Relaxed point defects in CuAsSe (Pbcn)

Each is one defect in a periodic cell, named by the atoms that it adds and removes. Nearby atoms may have rearranged, and its site needn't be the most stable one. Unless it was free, the lattice is the bulk crystal's, which may come from another functional.

As in place of one Se atom (As49Cu48Se47, charge +1), relaxed in HSE06:
144
Lattice="0 -13.5713 0 11.7849 -6.7857 0 0 0 19.2654" pbc="T T T"
Se 1.955 -5.475 0.249
Se 3.94 -15.629 0.275
As 2.016 -12.258 0.307
As 5.711 -12.344 0.323
As 0.174 -9.01 0.313
Se 3.942 -8.878 0.252
As 5.711 -5.565 0.336
As 0.184 -2.18 0.336
Cu 7.882 -16.018 0.605
Cu 9.81 -12.637 0.613
Cu 7.873 -9.242 0.605
Cu 9.797 -5.833 0.606
Cu 1.955 -12.329 2.645
Cu 3.938 -8.895 2.645
Cu 1.946 -5.515 2.64
Cu 3.94 -15.684 2.659
As 11.604 -15.992 2.781
As 6.071 -12.572 2.797
As 11.603 -9.187 2.802
As 6.071 -5.791 2.801
Se 7.827 -16.044 2.996
Se 9.858 -12.664 3
Se 7.826 -9.264 2.994
Se 9.851 -5.876 2.999
Se 1.95 -10.05 3.418
Se 3.937 -6.63 3.449
Se 1.942 -3.24 3.45
Se 3.951 -13.42 3.475
As 0.158 -13.632 3.578
As 5.727 -10.234 3.565
As 0.172 -6.854 3.562
As 5.731 -3.451 3.567
Cu 9.816 -17.174 3.808
Cu 7.86 -13.779 3.804
Cu 9.816 -10.385 3.811
Cu 7.861 -7 3.806
Cu 3.931 -13.795 5.841
Cu 1.945 -10.413 5.808
Cu 3.928 -6.999 5.824
Cu 1.95 -3.607 5.829
As 6.057 -17.026 6.084
As 11.619 -13.63 6.079
As 6.052 -10.237 6.083
As 11.607 -6.853 6.099
Se 9.824 -16.819 6.181
Se 7.837 -13.423 6.182
Se 9.829 -10.029 6.181
Se 7.837 -6.64 6.183
Se 1.935 -12.666 6.626
Se 3.943 -9.272 6.608
Se 1.941 -5.873 6.625
Se 3.953 -2.491 6.627
As 5.716 -12.584 6.834
As 0.168 -9.187 6.821
As 5.716 -5.801 6.832
As 0.171 -2.401 6.843
Cu 9.824 -19.09 7.002
Cu 7.839 -15.7 7.001
Cu 9.829 -12.302 6.991
Cu 7.84 -8.917 7.001
Cu 1.985 -12.627 9.025
Cu 3.9 -9.232 9.009
Cu 1.984 -5.842 9.023
Cu 3.902 -2.445 9.021
As 11.604 -15.768 9.299
As 6.078 -12.373 9.308
As 11.599 -8.984 9.314
As 6.075 -5.587 9.307
Se 9.827 -19.044 9.396
Se 7.833 -15.654 9.394
Se 9.833 -12.26 9.386
Se 7.835 -8.871 9.394
Se 3.948 -11.478 9.871
Se 1.953 -8.087 9.874
Se 3.946 -4.695 9.875
Se 1.952 -1.301 9.878
As 5.705 -14.762 9.968
As 0.181 -11.368 9.964
As 5.705 -7.978 9.961
As 0.184 -4.582 9.967
Cu 9.797 -14.507 10.238
Cu 9.794 -7.72 10.244
Cu 7.878 -17.903 10.254
Cu 7.884 -11.121 10.253
Cu 3.944 -11.427 12.266
Cu 1.952 -8.045 12.273
Cu 3.941 -4.643 12.269
Cu 1.954 -1.258 12.274
As 11.609 -17.947 12.436
As 6.069 -14.549 12.444
As 11.604 -11.164 12.44
As 6.066 -7.761 12.436
Se 7.822 -17.868 12.647
Se 9.84 -14.469 12.634
Se 7.823 -11.081 12.647
Se 9.841 -7.688 12.641
Se 3.945 -13.705 13.08
Se 1.954 -10.316 13.082
Se 3.944 -6.92 13.084
Se 1.949 -3.528 13.089
As 0.166 -13.502 13.178
As 5.725 -10.104 13.189
As 0.166 -6.717 13.18
As 5.725 -3.322 13.19
Cu 9.822 -16.734 13.426
Cu 7.857 -13.35 13.448
Cu 9.821 -9.954 13.436
Cu 7.855 -6.566 13.445
Cu 3.92 -13.342 15.456
Cu 1.963 -9.973 15.459
Cu 3.919 -6.551 15.462
Cu 1.969 -3.16 15.46
As 6.063 -16.89 15.709
As 11.624 -13.508 15.701
As 6.057 -10.101 15.706
As 11.611 -6.705 15.698
Se 9.839 -17.102 15.8
Se 7.842 -13.705 15.824
Se 9.845 -10.317 15.817
Se 7.846 -6.922 15.822
Se 1.93 -14.444 16.293
Se 3.959 -11.079 16.278
Se 1.937 -7.69 16.266
Se 3.956 -4.281 16.278
As 5.712 -14.55 16.461
As 0.169 -11.155 16.471
As 5.713 -7.76 16.459
As 0.182 -4.374 16.459
Cu 9.833 -14.832 16.62
Cu 7.845 -11.428 16.621
Cu 9.837 -8.037 16.626
Cu 7.853 -4.648 16.621
Cu 2 -14.475 18.674
Cu 3.846 -11.11 18.662
Cu 1.979 -7.735 18.66
Cu 3.896 -4.302 18.662
As 11.649 -18.227 18.938
As 6.075 -14.751 18.931
As 11.607 -11.381 18.928
As 6.071 -7.966 18.927
Se 9.835 -14.877 19.01
Se 7.862 -11.487 19.014
Se 9.833 -8.093 19.02
Se 7.847 -4.689 19.015

As in place of one Se atom (As49Cu48Se47, atomic moments summing to 0.8 μB), loosely relaxed in HSE06:
144
Lattice="0 -13.5713 0 11.7849 -6.7857 0 0 0 19.2654" pbc="T T T"
Se 3.938 -8.891 0.243
Se 1.948 -5.487 0.239
Se 3.946 -15.649 0.261
As 5.71 -12.355 0.313
As 2.007 -12.28 0.294
As 0.175 -9.015 0.312
As 5.706 -5.583 0.325
As 0.188 -2.185 0.329
Cu 7.883 -16.022 0.605
Cu 9.808 -12.636 0.617
Cu 7.877 -9.243 0.602
Cu 9.793 -5.83 0.609
Cu 1.95 -12.317 2.637
Cu 3.939 -8.898 2.639
Cu 1.946 -5.518 2.633
Cu 3.939 -15.686 2.652
As 11.603 -15.984 2.782
As 6.074 -12.57 2.789
As 11.606 -9.18 2.798
As 6.073 -5.789 2.794
Se 7.829 -16.043 3
Se 9.861 -12.656 3.008
Se 7.828 -9.261 2.997
Se 9.854 -5.871 3.005
Se 1.946 -10.039 3.428
Se 3.94 -6.628 3.445
Se 1.941 -3.241 3.445
Se 3.953 -13.417 3.464
As 0.163 -13.63 3.571
As 5.725 -10.236 3.551
As 0.172 -6.854 3.555
As 5.728 -3.452 3.553
Cu 9.818 -17.169 3.806
Cu 7.859 -13.773 3.797
Cu 9.82 -10.375 3.806
Cu 7.859 -6.994 3.8
Cu 3.926 -13.787 5.833
Cu 1.953 -10.405 5.814
Cu 3.923 -6.993 5.82
Cu 1.955 -3.602 5.826
As 6.056 -17.028 6.074
As 11.617 -13.634 6.075
As 6.053 -10.239 6.072
As 11.604 -6.855 6.095
Se 9.829 -16.817 6.183
Se 7.832 -13.424 6.179
Se 9.832 -10.027 6.181
Se 7.832 -6.64 6.181
Se 1.93 -12.664 6.628
Se 3.95 -9.269 6.612
Se 1.935 -5.87 6.626
Se 3.956 -2.486 6.625
As 5.711 -12.582 6.829
As 0.175 -9.186 6.824
As 5.711 -5.798 6.827
As 0.175 -2.399 6.84
Cu 9.825 -19.091 6.996
Cu 7.838 -15.703 6.994
Cu 9.829 -12.304 6.983
Cu 7.838 -8.919 6.994
Cu 1.985 -12.631 9.024
Cu 3.903 -9.233 9.01
Cu 1.984 -5.846 9.023
Cu 3.903 -2.447 9.019
As 11.603 -15.772 9.3
As 6.077 -12.374 9.303
As 11.6 -8.988 9.311
As 6.075 -5.589 9.301
Se 9.827 -19.049 9.392
Se 7.835 -15.658 9.389
Se 9.832 -12.265 9.38
Se 7.836 -8.874 9.389
Se 3.947 -11.482 9.874
Se 1.953 -8.091 9.877
Se 3.946 -4.698 9.875
Se 1.952 -1.305 9.881
As 5.707 -14.766 9.965
As 0.181 -11.373 9.961
As 5.707 -7.981 9.961
As 0.183 -4.588 9.965
Cu 9.799 -14.511 10.237
Cu 7.881 -11.125 10.249
Cu 9.797 -7.726 10.242
Cu 7.877 -17.908 10.25
Cu 3.947 -11.433 12.269
Cu 1.955 -8.05 12.276
Cu 3.944 -4.65 12.271
Cu 1.955 -1.263 12.278
As 11.608 -17.956 12.434
As 6.074 -14.558 12.44
As 11.604 -11.174 12.438
As 6.073 -7.771 12.435
Se 7.822 -17.877 12.643
Se 9.847 -14.482 12.632
Se 7.825 -11.092 12.642
Se 9.848 -7.699 12.637
Se 3.952 -13.713 13.081
Se 1.954 -10.326 13.081
Se 3.951 -6.93 13.083
Se 1.95 -3.538 13.085
As 0.168 -13.507 13.185
As 5.729 -10.112 13.192
As 0.168 -6.725 13.185
As 5.727 -3.329 13.194
Cu 9.822 -16.749 13.428
Cu 7.861 -13.363 13.447
Cu 9.822 -9.966 13.438
Cu 7.861 -6.578 13.445
Cu 3.927 -13.355 15.46
Cu 1.959 -9.989 15.46
Cu 3.923 -6.573 15.465
Cu 1.966 -3.179 15.461
As 6.063 -16.902 15.716
As 11.62 -13.517 15.707
As 6.061 -10.113 15.712
As 11.613 -6.711 15.706
Se 9.84 -17.115 15.8
Se 7.843 -13.721 15.822
Se 9.847 -10.326 15.817
Se 7.844 -6.936 15.821
Se 1.93 -14.465 16.272
Se 3.96 -11.09 16.269
Se 1.933 -7.706 16.257
Se 3.955 -4.301 16.268
As 5.712 -14.565 16.465
As 0.169 -11.166 16.48
As 5.713 -7.778 16.463
As 0.181 -4.388 16.463
Cu 9.836 -14.845 16.627
Cu 7.847 -11.442 16.621
Cu 9.84 -8.045 16.63
Cu 7.852 -4.659 16.622
Cu 2.005 -14.489 18.66
Cu 3.849 -11.131 18.658
Cu 1.978 -7.747 18.655
Cu 3.897 -4.323 18.659
As 11.641 -18.217 18.947
As 6.079 -14.755 18.938
As 11.603 -11.381 18.934
As 6.071 -7.976 18.934
Se 9.839 -14.875 19.019
Se 7.863 -11.49 19.017
Se 9.838 -8.09 19.025
Se 7.842 -4.694 19.018

As in place of one Se atom (As49Cu48Se47, charge -1), relaxed in HSE06:
144
Lattice="0 -13.5713 0 11.7849 -6.7857 0 0 0 19.2654" pbc="T T T"
Se 3.945 -15.671 0.237
Se 3.935 -8.897 0.235
Se 1.942 -5.49 0.232
As 5.697 -12.359 0.311
As 1.985 -12.328 0.293
As 0.172 -9.019 0.316
As 5.703 -5.594 0.317
As 0.211 -2.175 0.306
Cu 7.88 -16.019 0.604
Cu 9.806 -12.627 0.616
Cu 7.885 -9.241 0.6
Cu 9.796 -5.82 0.605
Cu 3.935 -15.678 2.636
Cu 1.946 -12.258 2.627
Cu 3.938 -8.904 2.631
Cu 1.944 -5.519 2.628
As 11.607 -15.969 2.79
As 6.069 -12.571 2.787
As 11.622 -9.151 2.78
As 6.075 -5.78 2.789
Se 7.834 -16.04 3.002
Se 9.853 -12.635 3.011
Se 7.831 -9.254 2.998
Se 9.859 -5.866 3.003
Se 3.945 -6.626 3.439
Se 1.943 -3.238 3.443
As 0.19 -13.598 3.544
Se 3.942 -13.404 3.453
As 5.725 -10.236 3.539
Se 1.941 -9.987 3.482
As 0.161 -6.843 3.546
As 5.724 -3.443 3.539
Cu 9.824 -17.165 3.805
Cu 7.857 -13.769 3.793
Cu 9.837 -10.352 3.796
Cu 7.86 -6.986 3.796
Cu 3.922 -13.777 5.82
Cu 1.961 -10.393 5.844
Cu 3.919 -6.991 5.814
Cu 1.957 -3.597 5.824
As 6.053 -17.026 6.064
As 11.616 -13.636 6.068
As 6.057 -10.241 6.064
As 11.602 -6.855 6.079
Se 9.833 -16.816 6.186
Se 7.827 -13.426 6.178
Se 9.835 -10.027 6.179
Se 7.83 -6.638 6.181
Se 1.926 -12.665 6.632
Se 3.963 -9.263 6.624
Se 1.933 -5.868 6.627
Se 3.958 -2.479 6.624
As 5.707 -12.581 6.824
As 0.178 -9.182 6.833
As 5.707 -5.795 6.821
As 0.178 -2.392 6.834
Cu 9.828 -19.094 6.992
Cu 7.836 -15.708 6.99
Cu 9.828 -12.308 6.978
Cu 7.839 -8.921 6.99
Cu 1.982 -12.631 9.025
Cu 3.905 -9.233 9.017
Cu 1.983 -5.846 9.023
Cu 3.903 -2.446 9.018
As 11.596 -15.773 9.307
As 6.075 -12.374 9.3
As 11.599 -8.991 9.307
As 6.075 -5.589 9.295
Se 9.827 -19.05 9.391
Se 7.835 -15.658 9.386
Se 9.829 -12.265 9.377
Se 7.836 -8.874 9.386
Se 3.945 -11.484 9.878
Se 1.95 -8.093 9.881
Se 3.946 -4.699 9.876
Se 1.95 -1.307 9.885
As 5.707 -14.765 9.965
As 0.181 -11.372 9.962
As 5.708 -7.98 9.964
As 0.181 -4.589 9.964
Cu 7.875 -17.909 10.248
Cu 9.797 -14.511 10.239
Cu 7.879 -11.125 10.248
Cu 9.799 -7.728 10.242
Cu 3.948 -11.434 12.274
Cu 1.956 -8.051 12.281
Cu 3.949 -4.653 12.271
Cu 1.953 -1.259 12.285
As 11.606 -17.958 12.436
As 6.076 -14.56 12.439
As 11.603 -11.181 12.437
As 6.078 -7.775 12.438
Se 7.821 -17.878 12.641
Se 9.847 -14.487 12.633
Se 7.826 -11.094 12.642
Se 9.851 -7.7 12.637
Se 3.955 -13.715 13.085
Se 1.952 -10.328 13.084
Se 3.956 -6.933 13.084
Se 1.95 -3.546 13.071
As 0.167 -13.503 13.196
As 5.731 -10.114 13.197
As 0.167 -6.729 13.192
As 5.727 -3.329 13.199
Cu 9.822 -16.755 13.433
Cu 7.861 -13.367 13.449
Cu 9.824 -9.969 13.439
Cu 7.863 -6.581 13.449
Cu 3.925 -13.357 15.47
Cu 1.951 -9.995 15.468
Cu 3.929 -6.587 15.469
Cu 1.958 -3.211 15.45
As 6.06 -16.904 15.723
As 11.616 -13.525 15.715
As 6.055 -10.125 15.721
As 11.631 -6.719 15.72
Se 9.845 -17.122 15.802
Se 7.844 -13.726 15.823
Se 9.845 -10.324 15.818
Se 7.843 -6.937 15.824
Se 1.935 -14.512 16.234
Se 3.95 -11.094 16.279
Se 1.931 -7.711 16.258
Se 3.954 -4.315 16.26
As 5.71 -14.566 16.471
As 0.173 -11.175 16.506
As 5.715 -7.788 16.472
As 0.174 -4.398 16.468
Cu 9.835 -14.851 16.637
Cu 7.848 -11.445 16.624
Cu 9.845 -8.041 16.635
Cu 7.853 -4.657 16.625
Cu 1.998 -14.478 18.637
Cu 3.84 -11.155 18.675
Cu 1.975 -7.754 18.66
Cu 3.9 -4.341 18.656
As 6.075 -14.757 18.945
As 11.595 -11.374 18.937
As 6.073 -7.982 18.945
As 11.659 -18.214 18.976
Se 9.833 -14.867 19.031
Se 7.859 -11.489 19.021
Se 9.85 -8.083 19.029
Se 7.839 -4.691 19.021

Cu in place of one As atom (As47Cu49Se48, charge -2), relaxed in r2SCAN:
144
Lattice="0 -13.5713 0 11.7849 -6.7857 0 0 0 19.2654" pbc="T T T"
Se 3.924 -15.695 0.292
As 5.69 -12.375 0.321
Se 1.957 -12.306 0.287
As 0.194 -8.971 0.327
Se 3.917 -8.899 0.289
As 5.687 -5.582 0.301
Se 1.959 -5.505 0.284
As 0.187 -2.191 0.323
Cu 7.889 -9.218 0.544
Cu 7.892 -15.998 0.557
Cu 9.786 -12.596 0.564
Cu 9.787 -5.808 0.574
Cu 3.906 -15.696 2.688
Cu 1.936 -12.322 2.681
Cu 3.91 -8.909 2.686
Cu 1.939 -5.522 2.679
As 11.588 -15.932 2.821
As 6.063 -12.54 2.823
As 11.583 -9.154 2.818
As 6.057 -5.746 2.803
Se 7.841 -15.976 2.95
Se 9.81 -12.583 2.946
Se 7.843 -9.203 2.933
Se 9.81 -5.802 2.957
Se 3.902 -13.432 3.496
As 5.7 -10.183 3.54
Se 1.945 -10.048 3.477
Se 3.904 -6.642 3.481
As 5.699 -3.391 3.549
Se 1.939 -3.256 3.496
As 0.151 -13.579 3.557
As 0.15 -6.775 3.555
Cu 7.831 -6.946 3.716
Cu 9.8 -17.106 3.765
Cu 7.852 -13.72 3.76
Cu 9.795 -10.326 3.771
Cu 3.862 -13.679 5.899
Cu 1.93 -10.266 5.869
Cu 3.886 -6.924 5.874
Cu 1.942 -3.507 5.895
As 6.037 -16.941 6.111
Se 9.806 -16.808 6.142
As 11.579 -13.553 6.088
Se 7.814 -13.423 6.149
As 6.039 -10.164 6.096
As 11.544 -6.75 6.106
Se 7.781 -6.648 6.095
Se 9.788 -10.02 6.154
Se 1.902 -12.522 6.687
Se 3.912 -9.184 6.686
Se 1.94 -5.771 6.664
Se 3.905 -2.377 6.702
As 5.672 -12.529 6.834
As 0.167 -9.095 6.835
As 5.669 -5.744 6.83
As 0.155 -2.322 6.835
Cu 9.727 -19.082 6.929
Cu 7.847 -15.695 6.96
Cu 9.786 -12.289 6.954
Cu 7.822 -8.89 6.956
Cu 2.094 -12.67 9.015
Cu 3.878 -9.185 9.078
Cu 1.992 -5.775 9.055
Cu 3.842 -2.365 9.105
Se 9.784 -19.189 9.272
As 11.713 -15.944 9.28
Se 7.892 -15.686 9.348
As 6.045 -12.355 9.339
Se 7.826 -8.958 9.344
As 11.53 -8.958 9.33
As 6.098 -5.538 9.327
Se 9.808 -12.351 9.354
Se 3.879 -11.423 9.939
Se 1.988 -7.986 9.903
As 0.181 -4.59 9.933
Se 3.916 -4.631 9.912
Cu 11.735 -18.141 9.984
As 5.708 -14.787 9.959
As 5.696 -7.988 9.951
Se 1.908 -1.225 9.981
Cu 9.938 -14.642 10.106
Cu 7.962 -17.952 10.175
Cu 7.886 -11.193 10.199
Cu 9.719 -7.774 10.207
As 11.732 -18.082 12.294
Cu 3.949 -11.429 12.329
Cu 2.013 -8.105 12.29
Cu 3.965 -4.672 12.307
As 6.106 -14.609 12.442
As 11.624 -11.231 12.435
As 6.114 -7.813 12.443
Cu 1.975 -1.276 12.386
Se 9.875 -14.624 12.534
Se 7.924 -17.944 12.568
Se 7.9 -11.183 12.591
Se 9.856 -7.774 12.594
Se 3.965 -13.709 13.116
Se 3.967 -6.935 13.116
As 0.205 -6.823 13.125
Se 2 -3.558 13.115
As 5.778 -3.421 13.148
As 0.204 -13.539 13.205
Se 2.016 -10.325 13.178
As 5.763 -10.199 13.158
Cu 9.979 -16.921 13.329
Cu 7.938 -13.471 13.35
Cu 9.854 -10.03 13.377
Cu 7.907 -6.627 13.377
Cu 3.932 -13.421 15.504
Cu 1.999 -10.032 15.539
Cu 3.938 -6.64 15.501
Cu 1.99 -3.246 15.495
Se 9.857 -17.097 15.742
As 6.097 -16.967 15.707
As 11.629 -13.577 15.685
As 6.09 -10.18 15.714
As 11.631 -6.786 15.73
Se 7.89 -13.715 15.758
Se 9.85 -10.311 15.773
Se 7.886 -6.924 15.774
Se 1.974 -14.562 16.319
Se 3.956 -11.173 16.331
Se 1.969 -7.76 16.313
Se 3.95 -4.38 16.3
As 5.726 -14.606 16.427
As 0.201 -11.203 16.45
As 5.727 -7.82 16.433
As 0.201 -4.427 16.433
Cu 9.85 -14.837 16.574
Cu 7.884 -11.452 16.568
Cu 9.843 -8.046 16.587
Cu 7.897 -4.655 16.57
Cu 1.994 -14.555 18.698
Cu 3.892 -11.142 18.717
Cu 1.993 -7.751 18.693
Cu 3.889 -4.354 18.685
As 11.588 -18.168 18.94
As 6.093 -14.773 18.934
As 11.589 -11.386 18.929
As 6.089 -7.986 18.933
Se 9.825 -14.842 18.973
Se 7.86 -11.457 18.966
Se 9.821 -8.056 18.981
Se 7.865 -4.665 18.969

Cu in place of one As atom (As47Cu49Se48), relaxed in r2SCAN:
144
Lattice="0 -13.5713 0 11.7849 -6.7857 0 0 0 19.2654" pbc="T T T"
Se 3.952 -15.681 0.294
As 5.75 -12.359 0.323
Se 3.945 -8.903 0.29
As 5.763 -5.557 0.299
Se 1.995 -5.464 0.291
As 0.22 -2.143 0.305
Se 2.017 -12.302 0.376
As 0.239 -8.981 0.357
Cu 9.955 -19.276 0.506
Cu 7.936 -16.014 0.54
Cu 7.964 -9.18 0.52
Cu 9.83 -12.606 0.57
Cu 3.936 -15.697 2.686
Cu 1.99 -12.312 2.748
Cu 3.935 -8.909 2.685
Cu 1.968 -5.508 2.685
As 11.606 -15.934 2.828
As 6.108 -12.542 2.821
As 11.609 -9.135 2.803
As 6.1 -5.756 2.8
Se 7.877 -15.979 2.931
Se 7.877 -9.187 2.917
Se 9.847 -5.799 2.907
Se 9.847 -12.59 2.955
Se 3.958 -13.442 3.499
As 5.737 -10.177 3.525
Se 1.967 -10.029 3.496
Se 3.932 -6.641 3.468
As 5.737 -3.398 3.52
Se 1.959 -3.244 3.489
As 0.174 -13.556 3.553
As 0.185 -6.784 3.557
Cu 9.822 -10.316 3.747
Cu 7.898 -6.933 3.73
Cu 9.823 -17.123 3.762
Cu 7.893 -13.733 3.757
Cu 3.914 -13.739 5.876
Cu 1.97 -10.349 5.879
Cu 3.899 -6.946 5.856
Cu 1.968 -3.566 5.879
As 6.06 -16.977 6.071
As 11.604 -13.586 6.097
Se 7.839 -13.444 6.149
As 6.061 -10.184 6.08
Se 9.803 -10.045 6.138
As 11.601 -6.803 6.102
Se 7.842 -6.662 6.127
Se 9.803 -16.837 6.153
Se 1.962 -12.604 6.683
Se 3.932 -9.205 6.671
Se 1.958 -5.818 6.692
Se 3.934 -2.429 6.672
As 5.695 -12.553 6.811
As 0.18 -9.168 6.812
As 5.695 -5.777 6.785
As 0.177 -2.381 6.812
Cu 9.802 -19.104 6.941
Cu 7.841 -15.71 6.947
Cu 9.806 -12.308 6.936
Cu 7.846 -8.919 6.954
Cu 1.979 -12.618 9.075
Cu 3.877 -9.228 9.054
Cu 1.989 -5.848 9.082
Cu 3.88 -2.444 9.054
Se 9.797 -19.101 9.335
As 11.578 -15.787 9.3
Se 7.832 -15.697 9.334
As 6.068 -12.373 9.318
Se 9.786 -12.281 9.328
As 11.583 -8.997 9.306
Se 7.829 -8.915 9.348
As 6.063 -5.598 9.288
Se 3.909 -11.465 9.925
Se 1.956 -8.09 9.932
Se 3.917 -4.683 9.921
Se 1.963 -1.291 9.919
As 5.677 -14.791 9.953
As 0.172 -11.4 9.974
As 5.672 -8.006 9.958
As 0.179 -4.617 9.955
Cu 7.865 -17.947 10.148
Cu 9.778 -14.529 10.122
Cu 7.865 -11.151 10.213
Cu 9.779 -7.767 10.176
Cu 3.881 -11.462 12.323
Cu 1.938 -8.112 12.329
Cu 3.899 -4.683 12.316
Cu 1.936 -1.275 12.312
As 11.577 -11.234 12.45
Se 7.797 -17.985 12.521
As 11.535 -18.024 12.461
As 6.053 -14.611 12.451
Se 9.78 -14.536 12.504
As 6.043 -7.82 12.469
Se 7.814 -11.172 12.596
Se 9.776 -7.803 12.561
Se 3.907 -13.733 13.123
Se 3.89 -6.944 13.137
Se 1.942 -3.54 13.117
As 0.126 -13.616 13.2
Se 1.901 -10.367 13.171
As 5.678 -10.199 13.196
As 0.141 -6.819 13.169
As 5.695 -3.416 13.174
Cu 9.729 -16.777 13.296
Cu 7.845 -13.434 13.396
Cu 9.79 -10.044 13.384
Cu 7.845 -6.65 13.4
Cu 3.914 -13.449 15.515
Cu 2.035 -9.954 15.495
Cu 3.884 -6.647 15.535
Cu 1.979 -3.24 15.491
Se 9.796 -16.995 15.635
As 11.694 -20.223 15.67
As 6.073 -16.985 15.717
As 11.579 -13.574 15.719
As 6.007 -10.195 15.748
Se 7.869 -13.672 15.773
Se 9.837 -10.277 15.77
Se 7.884 -6.926 15.779
Se 1.969 -14.573 16.316
Se 3.921 -4.369 16.317
As 5.729 -14.597 16.441
Se 3.882 -11.208 16.364
Se 1.913 -7.78 16.382
As 0.183 -4.401 16.441
Cu 11.672 -18.037 16.493
Cu 9.939 -7.983 16.515
As 5.716 -7.791 16.457
Cu 7.942 -4.628 16.522
Cu 9.793 -14.831 16.589
Cu 7.873 -11.41 16.571
Cu 2.042 -14.493 18.688
Cu 3.94 -4.341 18.699
As 11.748 -18.097 18.801
Cu 3.916 -11.161 18.756
Cu 2.018 -7.718 18.769
As 6.122 -14.779 18.934
As 11.615 -11.359 18.938
As 6.114 -7.98 18.935
Se 9.874 -7.998 18.936
Se 7.943 -4.664 18.933
Se 9.869 -14.851 18.976
Se 7.92 -11.439 18.964

Cu in place of one As atom (As47Cu49Se48, charge -1, atomic moments summing to 0.8 μB), relaxed in r2SCAN:
144
Lattice="0 -13.5713 0 11.7849 -6.7857 0 0 0 19.2654" pbc="T T T"
Se 3.949 -15.683 0.296
As 5.749 -12.356 0.312
Se 3.945 -8.906 0.292
As 5.755 -5.554 0.298
Se 1.991 -5.467 0.291
As 0.225 -2.146 0.303
Se 2.009 -12.301 0.356
As 0.238 -8.978 0.36
Cu 9.956 -19.275 0.515
Cu 7.93 -16.01 0.535
Cu 7.957 -9.161 0.519
Cu 9.828 -12.599 0.571
Cu 3.938 -15.693 2.689
Cu 1.989 -12.309 2.727
Cu 3.935 -8.908 2.687
Cu 1.968 -5.509 2.684
As 11.606 -15.926 2.829
As 6.104 -12.537 2.813
As 11.611 -9.13 2.802
As 6.1 -5.751 2.799
Se 7.88 -15.972 2.932
Se 7.88 -9.177 2.921
Se 9.85 -5.795 2.916
Se 9.85 -12.581 2.961
As 0.181 -13.553 3.549
Se 3.955 -13.435 3.501
As 5.741 -10.174 3.522
Se 1.967 -10.029 3.498
Se 3.934 -6.639 3.472
As 5.74 -3.394 3.519
Se 1.961 -3.243 3.489
As 0.188 -6.781 3.562
Cu 9.825 -10.308 3.749
Cu 7.897 -6.924 3.734
Cu 9.824 -17.116 3.763
Cu 7.891 -13.723 3.751
Cu 3.914 -13.727 5.88
Cu 1.975 -10.336 5.881
Cu 3.905 -6.937 5.86
Cu 1.972 -3.557 5.877
As 6.063 -16.97 6.072
As 11.609 -13.576 6.105
Se 7.843 -13.437 6.146
As 6.065 -10.179 6.079
Se 9.811 -10.033 6.14
As 11.606 -6.797 6.103
Se 7.844 -6.654 6.13
Se 9.807 -16.83 6.155
Se 1.963 -12.591 6.694
Se 3.938 -9.197 6.675
Se 1.965 -5.807 6.702
Se 3.937 -2.42 6.673
As 5.7 -12.546 6.814
As 0.185 -9.158 6.817
As 5.698 -5.767 6.792
As 0.186 -2.372 6.817
Cu 9.807 -19.098 6.943
Cu 7.845 -15.703 6.949
Cu 9.811 -12.298 6.936
Cu 7.848 -8.913 6.955
Cu 1.982 -12.604 9.088
Cu 3.881 -9.219 9.058
Cu 1.993 -5.838 9.095
Cu 3.883 -2.434 9.056
Se 9.802 -19.097 9.336
As 11.579 -15.778 9.306
Se 7.835 -15.696 9.337
As 6.075 -12.373 9.32
Se 9.794 -12.277 9.328
As 11.586 -8.989 9.312
Se 7.831 -8.911 9.347
As 6.071 -5.594 9.293
Se 3.919 -11.456 9.929
Se 1.96 -8.083 9.937
Se 3.925 -4.673 9.922
Se 1.967 -1.282 9.92
As 5.68 -14.788 9.959
As 0.174 -11.391 9.98
As 5.676 -8 9.965
As 0.183 -4.608 9.963
Cu 9.776 -14.525 10.13
Cu 7.872 -17.945 10.158
Cu 7.873 -11.149 10.212
Cu 9.779 -7.764 10.179
Cu 3.885 -11.461 12.327
Cu 1.936 -8.109 12.338
Cu 3.901 -4.678 12.317
Cu 1.937 -1.27 12.317
Se 7.794 -17.983 12.528
As 11.528 -18.022 12.467
As 6.06 -14.617 12.458
Se 9.781 -14.533 12.513
As 11.575 -11.233 12.459
As 6.049 -7.82 12.476
Se 7.812 -11.166 12.595
Se 9.786 -7.803 12.561
Se 3.915 -13.733 13.122
Se 3.894 -6.941 13.135
Se 1.944 -3.54 13.115
As 0.133 -13.607 13.2
Se 1.903 -10.37 13.17
As 5.68 -10.196 13.203
As 0.142 -6.815 13.177
As 5.694 -3.418 13.184
Cu 9.722 -16.78 13.302
Cu 7.845 -13.431 13.399
Cu 9.789 -10.041 13.393
Cu 7.853 -6.65 13.4
Cu 3.908 -13.458 15.518
Cu 2.033 -9.965 15.497
Cu 3.877 -6.662 15.535
Cu 1.982 -3.25 15.495
Se 9.787 -16.978 15.648
As 11.699 -20.209 15.672
As 6.076 -16.996 15.731
As 11.573 -13.576 15.73
Se 7.851 -13.658 15.78
Se 9.839 -10.277 15.779
As 6.007 -10.186 15.759
Se 7.887 -6.924 15.78
Se 1.964 -14.585 16.307
Se 3.919 -4.384 16.315
As 5.719 -14.608 16.442
Se 3.883 -11.214 16.353
Se 1.905 -7.792 16.381
As 0.186 -4.408 16.439
Cu 11.66 -18.038 16.5
Cu 9.943 -7.973 16.511
As 5.715 -7.789 16.457
Cu 7.949 -4.628 16.542
Cu 9.779 -14.813 16.592
Cu 7.867 -11.398 16.578
Cu 2.04 -14.498 18.681
Cu 3.914 -11.16 18.744
Cu 3.933 -4.341 18.7
As 11.733 -18.084 18.805
Cu 2.019 -7.722 18.768
As 6.117 -14.776 18.935
As 11.612 -11.359 18.938
As 6.109 -7.97 18.938
Se 9.88 -7.995 18.939
Se 9.867 -14.843 18.984
Se 7.922 -11.425 18.974
Se 7.941 -4.667 18.95
